Relaxed crystal structures

KCuMgS2 (I-4m2), relaxed in r2SCAN:
{"group": "I-4m2", "cell": {"a": 3.978, "c": 13.384}, "sites": [["K", "2a", 0, 0, 0], ["Cu", "2c", 0, 0.5, 0.25], ["Mg", "2d", 0, 0.5, 0.75], ["S", "4e", 0, 0, 0.3541]]}

K2LiCuS2 (P-4m2), relaxed in r2SCAN:
{"group": "P-4m2", "cell": {"a": 4.195, "c": 7.056}, "sites": [["Cu", "1a", 0, 0, 0], ["Li", "1b", 0.5, 0.5, 0], ["S", "2g", 0, 0.5, 0.1833], ["K", "2g", 0, 0.5, 0.6598]]}

K3Li2CuS3 (Pmmn), relaxed in r2SCAN:
{"group": "Pmmn", "origin": 1, "cell": {"a": 4.229, "b": 12.701, "c": 7.03}, "sites": [["Cu", "2a", 0, 0, 0.0033], ["Li", "4e", 0, 0.3367, -0.0025], ["S", "4e", 0, 0.1635, 0.1862], ["S", "2b", 0, 0.5, 0.1839], ["K", "4e", 0, 0.1669, 0.6619], ["K", "2b", 0, 0.5, 0.6555]]}

K2Li3CuS3 (Imm2), relaxed in r2SCAN:
{"group": "Imm2", "cell": {"a": 4.123, "b": 4.144, "c": 19.854}, "sites": [["S", "2a", 0, 0, 0], ["Cu", "2b", 0, 0.5, 0.0667], ["Li", "2b", 0, 0.5, 0.5662], ["Li", "2b", 0, 0.5, 0.9308], ["Li", "2b", 0, 0.5, 0.4292], ["S", "2a", 0, 0, 0.6329], ["S", "2a", 0, 0, 0.3597], ["K", "2a", 0, 0, 0.1904], ["K", "2a", 0, 0, 0.8028]]}

K2Li4S3 (I4/mmm), relaxed in r2SCAN:
{"group": "I4/mmm", "cell": {"a": 4.192, "c": 19.908}, "sites": [["K", "4e", 0, 0, 0.1945], ["Li", "8g", 0, 0.5, 0.0694], ["S", "2a", 0, 0, 0], ["S", "4e", 0, 0, 0.3614]]}
